Relaxed structures from a DFT study of an O vacancy near the interface of HfO2/SiO2 on Si(110)

They can include metastable forms and reference structures, such as a clean host or a free molecule. Learned potentials proposed many of the starting structures, and made any amorphous part.

A periodic cell (H4Hf34O129Si122, charge +2), relaxed in r2SCAN:
289
Lattice="10.8885 0 0 0 11.549 0 -0.6497 0.8591 35.8661" pbc="T T T"
Si 2.343 5.893 0.129
Si 7.96 6.034 0.219
Si 6.643 8.005 0.207
Si 2.484 9.901 0.233
Si 6.706 3.991 0.282
Si 1.126 7.95 0.297
Si 7.839 10.065 0.268
Si 8.047 2.073 0.433
Si 2.51 2.176 0.412
Si 1.16 0.263 0.496
Si 6.436 0.406 0.462
Si 1.037 3.986 0.482
Si 3.867 6 2.037
Si 5.242 7.946 2.14
Si 5.295 4.104 2.214
Si 9.265 6.018 2.225
Si 10.651 7.953 2.247
Si 3.829 9.842 2.198
Si 9.257 9.89 2.211
Si 5.121 0.248 2.349
Si 3.865 2.22 2.318
Si 10.692 0.208 2.389
Si 9.365 2.136 2.354
Si 10.623 4.094 2.39
Si 2.525 6.025 4.066
Si 6.546 7.935 4.125
Si 1.176 0.228 4.245
Si 6.569 0.231 4.196
Si 2.473 2.199 4.211
Si 7.916 2.161 4.204
Si 6.591 4.111 4.173
Si 7.934 6.037 4.16
Si 1.126 7.932 4.165
Si 2.5 9.838 4.165
Si 7.92 9.85 4.155
Si 1.137 4.13 4.25
Si 3.845 6.023 6.049
Si 5.204 0.249 6.103
Si 10.645 0.239 6.098
Si 3.854 2.184 6.11
Si 9.295 2.176 6.131
Si 5.212 4.105 6.079
Si 9.286 6.034 6.09
Si 5.206 7.938 6.067
Si 10.663 7.94 6.097
Si 3.863 9.862 6.099
Si 9.285 9.857 6.088
Si 10.649 4.114 6.163
Si 1.141 0.245 7.973
Si 6.559 0.256 8.02
Si 2.486 2.182 8.028
Si 6.563 4.098 8.007
Si 2.51 6.009 8.023
Si 7.91 6.034 7.994
Si 6.531 7.94 8.011
Si 1.168 7.953 8.001
Si 2.509 9.882 8.04
Si 7.897 9.857 8.009
Si 7.928 2.18 8.068
Si 1.123 4.109 8.091
Si 10.609 0.237 9.811
Si 5.202 0.263 9.938
Si 5.228 4.068 9.943
Si 9.309 6.062 9.881
Si 5.158 7.944 9.943
Si 10.658 7.978 9.889
Si 9.263 9.873 9.928
Si 3.811 2.185 9.977
Si 9.321 2.183 9.996
Si 10.638 4.133 10.024
Si 3.845 5.979 9.994
Si 3.838 9.891 10.014
Si 7.905 6.075 11.73
Si 1.055 11.787 11.675
Si 6.604 0.299 11.818
Si 2.311 2.214 11.829
Si 6.76 4.05 11.753
Si 1.248 7.936 11.773
Si 6.518 7.974 11.85
Si 7.919 9.874 11.881
Si 8.064 2.117 12.004
Si 2.489 5.971 11.961
Si 2.48 9.942 11.988
Si 0.962 4.118 12.058
Si 10.458 7.78 13.282
Si 5.293 4.17 13.478
Si 5.157 0.514 13.612
Si 3.781 2.383 13.58
Si -0.206 11.734 13.607
Si 9.123 5.953 13.725
Si 3.975 6.059 13.812
Si 5.213 8.111 13.822
Si 9.366 9.73 13.792
Si 3.979 10.088 13.871
Si 10.44 4.033 14.087
Si 9.204 1.926 14.168
O 1.175 11.762 14.61
H 5.914 0.777 14.844
H 8.233 6.303 14.867
O 3.265 2.78 15.133
O 5.598 4.007 15.136
O 6.181 8.386 15.125
O 8.668 9.293 15.217
O 3.422 5.474 15.291
O 8.348 1.436 15.512
O 0.337 4.425 15.508
O 3.596 10.257 15.517
Si 4.089 4.045 15.822
Si 7.24 9.24 16.003
O 0.574 9.716 16.008
O 0.63 6.99 16.139
Si 1.024 11.268 16.105
O 6.867 10.814 16.165
Si 7.728 0.527 16.746
Si 0.226 5.488 16.709
O 0.376 0.966 16.942
Si 1.03 8.384 16.851
Si 3.407 9.957 17.078
O 2.619 8.541 17.157
O 9.596 5.506 17.313
O 4.128 3.936 17.402
O 7.276 8.512 17.423
O 2.22 11.189 17.369
O 6.701 1.386 17.669
O 8.876 11.475 17.73
O 1.138 5.121 17.977
O 0.256 8.556 18.222
O 4.545 10.112 18.185
Si 1.303 0.912 18.285
Si 8.874 5.764 18.726
O 7.274 5.867 18.693
O 2.298 1.978 18.887
O 9.178 7.339 19.22
Si 6.721 1.78 19.251
Hf 3.918 3.747 19.342
Hf 7.02 7.92 19.277
O 7.528 3.142 19.442
O 0.383 0.475 19.543
Si 1.312 5.302 19.6
Si -0.25 7.968 19.627
Hf 9.24 10.966 19.619
O 4.957 8.057 19.741
O 5.202 2.071 19.838
O 2.888 5.447 19.792
Si 4.445 9.651 19.8
O 7.904 9.55 20.007
O 7.485 0.608 20.122
O 9.237 4.943 20.067
O 0.643 6.719 20.106
O 2.922 9.931 20.223
O 0.689 4.018 20.379
O 5.194 4.909 20.421
O -0.354 9.335 20.459
Hf 7.174 4.612 20.733
O 5.481 10.291 20.838
O 3.089 3.016 21.049
Hf 1.671 1.567 21.083
O 6.878 6.772 21.077
Hf 4.629 6.726 21.494
O 9.237 11.276 21.622
O 3.185 0.604 21.887
Hf 10.273 4.4 21.929
Hf 7.107 10.965 21.937
Hf 4.634 2.196 22.018
O 3.159 7.995 22.021
O 6.418 3.19 22.105
Hf 2.515 10.069 22.215
O 0.819 11.342 22.193
O 9.674 7.518 22.313
O 8.294 5.063 22.438
Hf 10.089 9.469 22.549
O 5.605 0.573 22.694
O 0.927 2.411 22.737
O 9.331 2.802 22.795
O 3.531 5.587 22.762
O 0.627 5.484 22.873
Hf 7.887 7.077 22.926
O 7.952 9.32 22.885
O 5.719 7.414 23.145
O 1.075 8.823 23.096
Hf 10.174 0.932 23.251
Hf 1.837 6.957 23.436
O 8.048 0.758 23.588
O 3.786 2.943 23.741
Hf 7.504 2.841 23.824
O 3.754 10.027 23.807
O 10.003 10.692 24.161
O 6.045 4.598 24.473
Hf 4.09 4.89 24.549
O 6.206 10.185 24.555
Hf 4.827 11.716 24.581
Hf 1.887 2.424 24.739
Hf 4.918 8.508 24.659
O 8.407 6.34 24.767
O 3.38 7.09 24.816
O 6.071 1.805 24.906
O 0.11 1.455 25.013
O 3.01 0.833 25.22
O 2.144 4.376 25.243
O 0.739 6.795 25.305
Hf 8.169 10.519 25.282
O 9.256 8.86 25.569
O 7.968 3.408 25.704
O 5.922 7.06 25.987
Hf 7.152 5.344 26.104
Hf 9.8 7.154 26.09
O 8.793 12.097 26.33
O 4.566 9.233 26.582
O 5.082 11.755 26.613
O 3.986 5.425 26.661
Hf 6.487 2.202 26.834
Hf 1.824 5.745 26.802
O 1.608 2.16 26.862
O 7.346 9.995 27.042
Hf -0.216 12.182 26.971
O 4.44 2.529 27.264
O 1.658 10.89 27.318
Hf 3.166 0.818 27.421
O 8.553 6.11 27.39
O 6.331 4.115 27.532
O 0.166 4.813 27.549
Hf 4.526 7.389 27.477
O 2.483 7.589 27.607
O -0.164 7.537 27.93
Hf 5.741 10.334 27.972
Hf 1.114 9.092 28.259
O -0.513 1.892 28.373
Hf 4.431 4.197 28.421
O 10.299 10.528 28.357
O 6.699 1.093 28.481
O 2.481 4.584 28.456
Hf 1.031 3.105 28.664
O 5.379 8.57 28.93
Hf 9.767 5.696 29.023
O 5.007 6.08 29.008
O 4.159 11.439 29.034
O 2.542 1.859 29.274
O 8.253 4.635 29.738
Si 9.563 10.634 29.814
O 8.025 11.122 29.909
Si 7.233 0.985 30.018
O 0.177 4.332 30.128
O 1.765 9.018 30.056
O 4.682 3.292 30.288
O 9.531 9.126 30.304
O 8.224 2.163 30.457
Hf 4.021 1.154 30.598
Hf 5.428 7.256 30.613
O 9.776 6.707 30.712
O -0.399 11.563 30.753
O 7.305 7.672 30.899
O 5.942 0.858 30.962
Si 8.138 3.682 31.03
Si 8.866 7.948 31.177
O 4.012 8.384 31.34
Si 2.418 8.485 31.462
O 0.469 2.308 31.676
Si 0.038 3.876 31.702
Si 5.192 4.045 31.69
O 4.914 5.611 31.672
O 1.797 7.034 31.842
O 6.777 3.819 31.879
Si -0.222 0.888 32.09
O 9.36 3.971 32.076
O 3.213 11.796 32.123
O 1.048 4.687 32.66
O 8.96 8.411 32.724
O 2.023 9.472 32.67
O 9.241 1.096 32.835
O 4.356 3.13 32.765
Si 1.254 6.236 33.13
Si 2.235 11.002 33.134
O 0.78 11.696 33.1
O -0.205 6.702 33.617
Si 9.544 7.742 34.052
Si 8.908 1.168 34.415
Si 4.279 3.09 34.395
O 2.236 6.454 34.429
O 2.71 10.956 34.696
O 8.081 2.508 34.835
O 8.384 6.931 34.837
O 8.125 11.352 34.832
O 2.734 3.105 34.87
O 5.043 4.442 34.894
H 5.071 8.831 34.898
O 4.956 1.721 34.953
O 10.201 8.893 34.982
O -0.565 1.295 35.152
H -0.566 4.676 35.214

A periodic cell (H4Hf34O129Si122, charge +2), relaxed in r2SCAN:
289
Lattice="10.8885 0 0 0 11.549 0 -0.6497 0.8591 35.8661" pbc="T T T"
Si 2.393 5.847 0.133
Si 8.017 5.997 0.249
Si 6.691 7.973 0.237
Si 2.546 9.866 0.216
Si 6.746 3.963 0.327
Si 1.167 7.916 0.291
Si 7.889 10.033 0.315
Si 2.574 2.139 0.437
Si 1.217 0.227 0.538
Si 6.477 0.383 0.502
Si 8.096 2.046 0.492
Si 1.082 3.945 0.51
Si 3.908 5.967 2.06
Si 5.296 7.904 2.165
Si 3.869 9.808 2.207
Si 9.315 9.857 2.25
Si 5.349 4.07 2.26
Si 9.322 5.988 2.259
Si 10.722 7.913 2.266
Si 5.168 0.207 2.386
Si 10.763 0.165 2.439
Si 9.424 2.103 2.401
Si 3.913 2.192 2.354
Si 10.692 4.053 2.432
Si 2.587 5.988 4.097
Si 6.601 7.905 4.147
Si 6.621 0.198 4.231
Si 7.979 2.12 4.245
Si 6.646 4.081 4.218
Si 8.001 5.996 4.203
Si 1.175 7.899 4.197
Si 2.559 9.793 4.186
Si 7.984 9.812 4.194
Si 1.233 0.197 4.3
Si 2.537 2.158 4.255
Si 1.196 4.1 4.299
Si 5.27 0.205 6.145
Si 5.28 4.066 6.133
Si 3.9 5.991 6.085
Si 9.345 6.003 6.142
Si 5.273 7.892 6.092
Si 10.73 7.9 6.139
Si 3.918 9.83 6.125
Si 9.343 9.824 6.133
Si 10.713 0.197 6.159
Si 9.354 2.144 6.174
Si 3.916 2.153 6.158
Si 10.716 4.072 6.217
Si 1.206 0.216 8.04
Si 6.597 7.904 8.03
Si 6.619 0.22 8.07
Si 2.559 2.144 8.079
Si 7.996 2.137 8.107
Si 6.623 4.07 8.067
Si 2.568 5.976 8.062
Si 7.988 5.986 8.062
Si 1.211 7.922 8.053
Si 2.574 9.831 8.07
Si 7.967 9.814 8.057
Si 1.188 4.076 8.152
Si 9.394 6.024 9.95
Si 10.681 11.732 9.884
Si 3.879 2.159 10.035
Si 9.383 2.151 10.033
Si 5.301 4.045 10.017
Si 3.892 5.954 10.034
Si -0.141 7.929 9.97
Si 5.243 7.89 9.961
Si 3.898 9.846 10.042
Si 9.327 9.833 9.981
Si 5.258 11.765 9.983
Si -0.166 4.079 10.103
Si 2.346 2.17 11.849
Si 6.845 4.067 11.82
Si 6.679 7.902 11.803
Si 1.09 11.748 11.779
Si 8.109 6.022 11.879
Si 1.224 7.899 11.883
Si 6.654 11.804 11.865
Si 8.1 2.079 12.003
Si 2.521 5.94 11.995
Si 8.021 9.836 11.951
Si 2.52 9.857 11.986
Si 1.002 4.083 12.177
Si 5.355 4.114 13.536
Si 5.154 0.47 13.62
Si 3.797 2.373 13.606
Si 5.353 8.021 13.706
Si -0.143 11.721 13.742
Si 4.014 6.04 13.818
Si -0.061 7.813 13.813
Si 4.069 9.978 13.793
Si 9.315 6.005 13.899
Si 9.461 9.704 13.859
Si 9.19 1.908 14.141
Si 10.462 3.966 14.25
O 1.198 11.872 14.723
H 5.81 0.827 14.883
H 8.324 6.227 14.99
O 6.337 8.335 14.963
O 3.273 2.797 15.131
O 5.607 3.999 15.191
O 0.899 7.926 15.159
O 3.462 5.48 15.284
O 8.731 9.325 15.283
O 8.201 1.483 15.398
O 3.852 9.808 15.408
O 0.294 4.101 15.732
Si 4.085 4.051 15.867
Si 7.25 9.234 15.955
O 6.807 10.797 16.055
Si 1.18 11.601 16.32
O 0.377 10.201 16.473
Si 7.577 0.573 16.632
Si 0.928 8.677 16.593
Si 3.428 10.003 16.948
O 0.403 1.25 17.015
O 2.641 11.426 16.977
O 2.421 8.75 17.204
Si 0 4.232 17.342
O 4.048 3.944 17.44
O 7.181 8.49 17.354
O 6.508 1.419 17.522
O 9.443 4.993 17.488
O -0.027 7.959 17.639
O 8.759 11.618 17.606
O 1.103 5.218 18.028
O 4.542 9.996 18.108
Si 0.461 2.151 18.365
O 7.088 5.838 18.614
Si 8.668 5.642 18.73
O 1.972 2.322 18.987
Si 6.516 1.799 19.118
O 9.031 7.242 19.094
Hf 6.905 7.89 19.2
Si 10.5 7.973 19.203
O 7.338 3.149 19.348
Hf 3.669 3.723 19.376
Hf 9.139 11.152 19.482
O -0.207 1.226 19.589
Si 1.277 5.542 19.633
O 4.826 7.921 19.638
Si 4.266 9.493 19.656
O 5.012 2.065 19.752
O 7.26 0.591 19.949
O 2.859 5.589 19.883
O 10.386 9.435 19.895
O 7.743 9.602 19.868
O 0.617 6.989 19.986
O 2.758 9.79 20.103
O 8.998 4.951 20.155
O 0.569 4.342 20.456
O 5.044 4.777 20.507
Hf 7.007 4.52 20.768
O 5.245 10.131 20.765
Hf 1.599 1.494 21.042
O 6.736 6.695 21.004
O 2.997 2.975 21.142
Hf 4.501 6.644 21.418
O 9.049 11.291 21.507
Hf 6.929 10.766 21.617
O 3.17 12.045 21.758
O 0.722 11.215 21.914
Hf 4.582 2.099 21.996
Hf 10.108 4.635 21.955
O 3.11 7.974 22.003
O 6.398 3.039 22.07
O 9.556 7.44 22.06
Hf 2.505 10.01 22.111
Hf 10.007 9.426 22.198
O 8.09 5.01 22.569
O 7.812 9.206 22.586
O 5.659 12.007 22.625
O 9.45 2.855 22.699
O 1.018 2.173 22.809
O 3.42 5.581 22.791
Hf 7.755 7.123 22.815
O 0.962 8.794 22.908
O 0.553 5.551 22.97
O 5.626 7.403 23.085
Hf 10.152 0.868 23.216
Hf 1.797 6.995 23.443
O 3.762 2.888 23.724
O 3.793 10.023 23.738
Hf 7.588 2.893 23.763
O 8.238 0.942 23.873
O 9.815 10.473 23.861
O 5.986 4.676 24.447
Hf 4.022 4.837 24.534
Hf 4.891 8.495 24.606
O 6.301 10.122 24.608
Hf 4.98 11.671 24.576
Hf 1.911 2.294 24.734
O 6.063 1.867 24.795
O 8.35 6.751 24.752
O 3.341 7.127 24.823
O 0.198 1.132 24.992
O 3.136 0.768 25.247
O 2.082 4.278 25.262
O 0.687 6.82 25.345
Hf 8.295 10.543 25.386
O 7.971 3.515 25.65
Hf 7.162 5.45 26.008
O 5.871 7.081 25.984
O 9.754 9.247 26.004
Hf 9.808 7.363 26.119
O 8.877 12.034 26.472
O 3.892 5.42 26.639
O 4.526 9.241 26.584
O 5.277 11.808 26.634
Hf 6.453 2.346 26.74
Hf 1.747 5.684 26.792
O 1.598 2.046 26.869
O 7.385 9.822 27.046
Hf -0.104 12.061 27.039
O 4.404 2.569 27.168
O 8.585 6.153 27.328
Hf 3.26 0.793 27.396
O 6.236 4.283 27.397
Hf 4.467 7.343 27.446
O 1.747 10.838 27.366
O 0.139 4.666 27.553
O 2.455 7.555 27.593
Hf 5.749 10.205 27.905
O -0.11 7.41 27.982
Hf 1.131 9.045 28.251
Hf 4.393 4.183 28.4
O -0.422 1.743 28.485
O 6.807 1.652 28.526
O 2.455 4.565 28.463
O -0.498 10.45 28.464
Hf 1.039 3.044 28.675
O 5.363 8.505 28.931
Hf 9.777 5.672 28.962
O 4.9 6.06 29.019
O 4.301 11.433 29.006
O 2.641 1.838 29.246
O 8.033 11.295 29.643
O 8.257 4.626 29.724
Si 9.497 10.628 29.811
Si 7.309 1.161 29.967
O 0.197 4.327 30.123
O 1.742 8.985 30.07
O 4.69 3.292 30.296
O 9.178 9.155 30.294
Hf 4.109 1.137 30.566
O 8.348 2.19 30.631
O 9.763 6.732 30.648
Hf 5.358 7.218 30.619
O 6.032 0.915 30.923
O -0.481 11.448 30.867
O 7.227 7.504 31.047
Si 8.174 3.743 31.064
Si 8.785 7.884 31.179
O 3.996 8.399 31.378
Si 2.402 8.49 31.476
O 0.429 2.296 31.639
Si 0.051 3.882 31.687
Si 5.194 4.048 31.686
O 4.82 5.592 31.703
O 6.789 3.899 31.881
O 1.796 7.038 31.881
Si -0.227 0.878 32.104
O 9.393 4.076 32.111
O 3.274 11.782 32.107
O 1.1 4.647 32.66
O 9.007 8.342 32.727
O 1.994 9.494 32.673
O 4.42 3.104 32.795
O 9.273 1.102 32.91
Si 1.294 6.189 33.141
Si 2.268 11.022 33.11
O 0.837 11.766 33.119
O -0.158 6.632 33.683
Si 9.585 7.686 34.052
Si 4.34 3.06 34.409
O 2.286 6.398 34.447
Si 8.944 1.153 34.47
O 2.752 10.953 34.685
O 8.123 2.495 34.898
O 2.797 3.073 34.906
O 5.096 4.405 34.946
O 8.424 6.893 34.867
H 5.126 8.796 34.923
O 8.154 11.337 34.883
O 5.013 1.693 34.992
O 10.234 8.844 34.994
O -0.545 1.258 35.24
H -0.531 4.606 35.258

A periodic cell (H4Hf34O129Si122, charge +1, net moment 1 μB), relaxed in r2SCAN:
289
Lattice="10.8885 0 0 0 11.549 0 -0.6497 0.8591 35.8661" pbc="T T T"
Si 2.343 5.898 0.131
Si 7.959 6.036 0.22
Si 6.643 8.007 0.207
Si 2.483 9.904 0.236
Si 6.703 3.992 0.277
Si 1.124 7.954 0.291
Si 7.841 10.067 0.269
Si 8.047 2.076 0.43
Si 2.51 2.178 0.411
Si 1.158 0.267 0.494
Si 6.437 0.408 0.46
Si 1.038 3.99 0.48
Si 3.867 6.003 2.034
Si 5.241 7.95 2.139
Si 5.294 4.106 2.208
Si 9.262 6.02 2.224
Si 10.649 7.956 2.233
Si 3.829 9.847 2.196
Si 9.255 9.893 2.21
Si 5.122 0.253 2.345
Si 3.864 2.222 2.315
Si 10.691 0.212 2.385
Si 9.363 2.14 2.351
Si 10.622 4.097 2.387
Si 2.523 6.029 4.062
Si 1.122 7.936 4.147
Si 6.544 7.938 4.124
Si 1.174 0.232 4.242
Si 6.569 0.235 4.192
Si 2.472 2.203 4.21
Si 7.917 2.165 4.203
Si 1.135 4.133 4.248
Si 6.588 4.113 4.168
Si 7.931 6.04 4.16
Si 2.498 9.841 4.161
Si 7.918 9.854 4.155
Si 3.843 6.026 6.048
Si 10.644 0.241 6.098
Si 5.204 0.253 6.099
Si 3.853 2.187 6.109
Si 9.296 2.18 6.13
Si 5.212 4.109 6.077
Si 9.283 6.039 6.089
Si 5.205 7.941 6.068
Si 10.666 7.942 6.074
Si 3.862 9.866 6.094
Si 9.283 9.858 6.087
Si 10.647 4.12 6.162
Si 1.138 0.245 7.974
Si 6.56 0.259 8.015
Si 2.479 2.185 8.025
Si 6.565 4.103 8.003
Si 2.504 6.017 8.019
Si 7.915 6.039 8.002
Si 6.533 7.943 8.012
Si 1.155 7.955 7.975
Si 2.504 9.88 8.032
Si 7.9 9.861 8.014
Si 7.929 2.183 8.067
Si 1.121 4.113 8.089
Si 10.608 0.235 9.815
Si 5.195 0.27 9.927
Si 5.224 4.07 9.936
Si 9.314 6.075 9.887
Si 5.161 7.946 9.946
Si 10.683 7.982 9.87
Si 9.267 9.864 9.933
Si 3.806 2.188 9.969
Si 9.324 2.184 9.996
Si 10.635 4.14 10.023
Si 3.842 5.983 9.991
Si 3.838 9.893 10.005
Si 6.761 4.061 11.735
Si 1.06 11.788 11.679
Si 6.606 0.289 11.796
Si 2.31 2.22 11.826
Si 7.924 6.069 11.753
Si 1.201 7.943 11.75
Si 6.535 7.971 11.846
Si 2.474 6.003 11.948
Si 7.928 9.879 11.897
Si 8.052 2.118 11.997
Si 2.468 9.922 11.966
Si 0.967 4.125 12.056
Si 5.293 4.176 13.461
Si 10.627 7.797 13.483
Si 5.157 0.504 13.59
Si 3.791 2.381 13.573
Si -0.217 11.717 13.601
Si 9.165 6.005 13.709
Si 3.965 6.062 13.799
Si 5.213 8.11 13.809
Si 9.387 9.695 13.773
Si 3.969 10.081 13.845
Si 10.422 4.057 14.075
Si 9.216 1.929 14.151
O 1.176 11.767 14.61
H 5.928 0.746 14.82
H 8.27 6.275 14.873
O 3.281 2.774 15.136
O 5.609 4.016 15.123
O 6.163 8.399 15.131
O 8.657 9.315 15.214
O 3.425 5.473 15.289
O 8.362 1.436 15.511
O 0.337 4.416 15.507
O 3.597 10.251 15.506
Si 4.102 4.048 15.805
Si 7.236 9.251 15.989
O 0.582 9.723 16.043
Si 1.026 11.275 16.101
O 6.86 10.821 16.193
O 0.667 6.953 16.292
Si 7.74 0.534 16.738
Si 0.231 5.434 16.739
Si 1.04 8.395 16.889
O 0.38 0.969 16.954
Si 3.418 9.971 17.065
O 2.63 8.56 17.191
O 9.596 5.464 17.341
O 4.15 3.942 17.394
O 7.265 8.521 17.421
O 2.242 11.214 17.363
O 6.721 1.404 17.67
O 8.88 11.483 17.743
O 1.116 4.976 18.004
O 4.552 10.127 18.184
Si 1.323 0.912 18.28
O 0.269 8.633 18.262
Si 8.872 5.767 18.734
O 7.271 5.873 18.709
O 2.306 1.99 18.892
Si 6.737 1.788 19.247
O 9.181 7.35 19.202
Hf 3.914 3.738 19.319
Hf 7.022 7.933 19.263
O 0.409 0.472 19.549
O 7.538 3.152 19.455
Si 1.293 5.251 19.605
Si -0.245 7.968 19.625
Hf 9.263 10.963 19.614
O 4.956 8.061 19.741
O 5.214 2.074 19.836
O 2.866 5.42 19.795
Si 4.446 9.656 19.787
O 7.914 9.557 20.011
O 7.503 0.619 20.124
O 9.226 4.97 20.097
O 0.626 6.688 20.067
O 2.926 9.929 20.226
O 0.67 3.988 20.428
O 5.182 4.916 20.416
O -0.354 9.311 20.5
Hf 7.159 4.622 20.733
O 5.489 10.296 20.822
Hf 1.67 1.581 21.084
O 3.094 3.016 21.052
O 6.87 6.781 21.085
Hf 4.626 6.729 21.485
O 9.245 11.271 21.626
O 3.184 0.6 21.876
Hf 10.244 4.435 21.946
Hf 7.113 10.967 21.911
Hf 4.636 2.186 22.006
O 3.145 7.99 22.02
O 6.412 3.187 22.105
Hf 2.505 10.071 22.209
O 0.818 11.337 22.204
O 9.662 7.503 22.341
O 8.257 5.057 22.461
Hf 10.081 9.459 22.568
O 5.61 0.563 22.688
O 0.951 2.385 22.77
O 9.349 2.815 22.804
O 3.535 5.588 22.765
O 0.631 5.491 22.882
Hf 7.866 7.081 22.936
O 7.942 9.325 22.887
O 5.705 7.421 23.148
O 1.071 8.822 23.114
Hf 10.178 0.931 23.252
Hf 1.841 6.96 23.441
O 8.053 0.771 23.584
O 3.791 2.932 23.742
Hf 7.509 2.848 23.817
O 3.752 10.028 23.8
O 9.998 10.699 24.177
O 6.042 4.6 24.477
Hf 4.087 4.876 24.541
O 6.197 10.185 24.571
Hf 4.827 11.72 24.575
Hf 1.885 2.415 24.739
Hf 4.906 8.513 24.66
O 8.401 6.328 24.773
O 3.374 7.09 24.828
O 6.074 1.805 24.902
O 0.101 1.456 25.025
O 3.008 0.824 25.223
O 2.142 4.369 25.241
O 0.733 6.792 25.313
Hf 8.16 10.523 25.281
O 9.234 8.849 25.546
O 7.967 3.408 25.703
O 5.922 7.065 25.991
Hf 7.145 5.341 26.108
Hf 9.792 7.152 26.089
O 8.774 12.105 26.339
O 4.554 9.232 26.588
O 5.083 11.753 26.61
O 3.99 5.417 26.657
Hf 6.496 2.193 26.829
Hf 1.825 5.738 26.795
O 1.607 2.155 26.868
O 7.347 9.992 27.046
Hf -0.228 12.185 26.972
O 4.441 2.522 27.261
O 1.652 10.887 27.32
Hf 3.164 0.814 27.421
O 8.548 6.108 27.392
O 6.335 4.104 27.536
O 0.167 4.816 27.549
Hf 4.521 7.385 27.474
O 2.476 7.581 27.61
O -0.18 7.547 27.93
Hf 5.737 10.331 27.97
Hf 1.11 9.09 28.257
O 10.369 1.898 28.372
Hf 4.433 4.189 28.416
O 10.29 10.528 28.352
O 6.692 1.087 28.483
O 2.482 4.577 28.452
Hf 1.032 3.102 28.666
O 5.376 8.566 28.927
Hf 9.766 5.696 29.022
O 5.007 6.075 29.003
O 4.157 11.436 29.035
O 2.54 1.855 29.277
O 8.252 4.633 29.737
Si 9.557 10.633 29.811
O 8.019 11.117 29.911
Si 7.228 0.981 30.019
O 0.176 4.332 30.126
O 1.76 9.017 30.054
O 4.683 3.288 30.284
O 9.527 9.124 30.301
O 8.219 2.161 30.452
Hf 4.019 1.152 30.6
Hf 5.425 7.25 30.609
O 9.773 6.707 30.708
O -0.404 11.565 30.746
O 7.302 7.669 30.891
O 5.94 0.854 30.966
Si 8.136 3.679 31.028
Si 8.862 7.947 31.175
O 4.008 8.379 31.332
Si 2.414 8.48 31.459
O 0.466 2.306 31.669
Si 0.037 3.875 31.701
Si 5.189 4.04 31.689
O 4.911 5.606 31.667
O 1.793 7.03 31.835
O 6.775 3.818 31.875
Si -0.227 0.886 32.086
O 9.358 3.969 32.072
O 3.209 11.789 32.118
O 1.048 4.685 32.656
O 8.952 8.411 32.719
O 2.023 9.467 32.667
O 9.237 1.096 32.83
O 4.352 3.123 32.759
Si 1.249 6.235 33.128
Si 2.232 10.997 33.135
O 0.777 11.69 33.088
O -0.216 6.698 33.597
Si 9.543 7.743 34.048
Si 8.909 1.17 34.414
Si 4.278 3.089 34.393
O 2.229 6.46 34.422
O 2.707 10.958 34.691
O 8.083 2.51 34.828
O 8.383 6.936 34.834
O 8.127 11.353 34.829
O 4.958 1.719 34.945
O 2.733 3.106 34.864
O 5.047 4.442 34.88
H 5.076 8.835 34.892
O 10.213 8.897 34.959
O -0.558 1.298 35.137
H -0.558 4.683 35.206
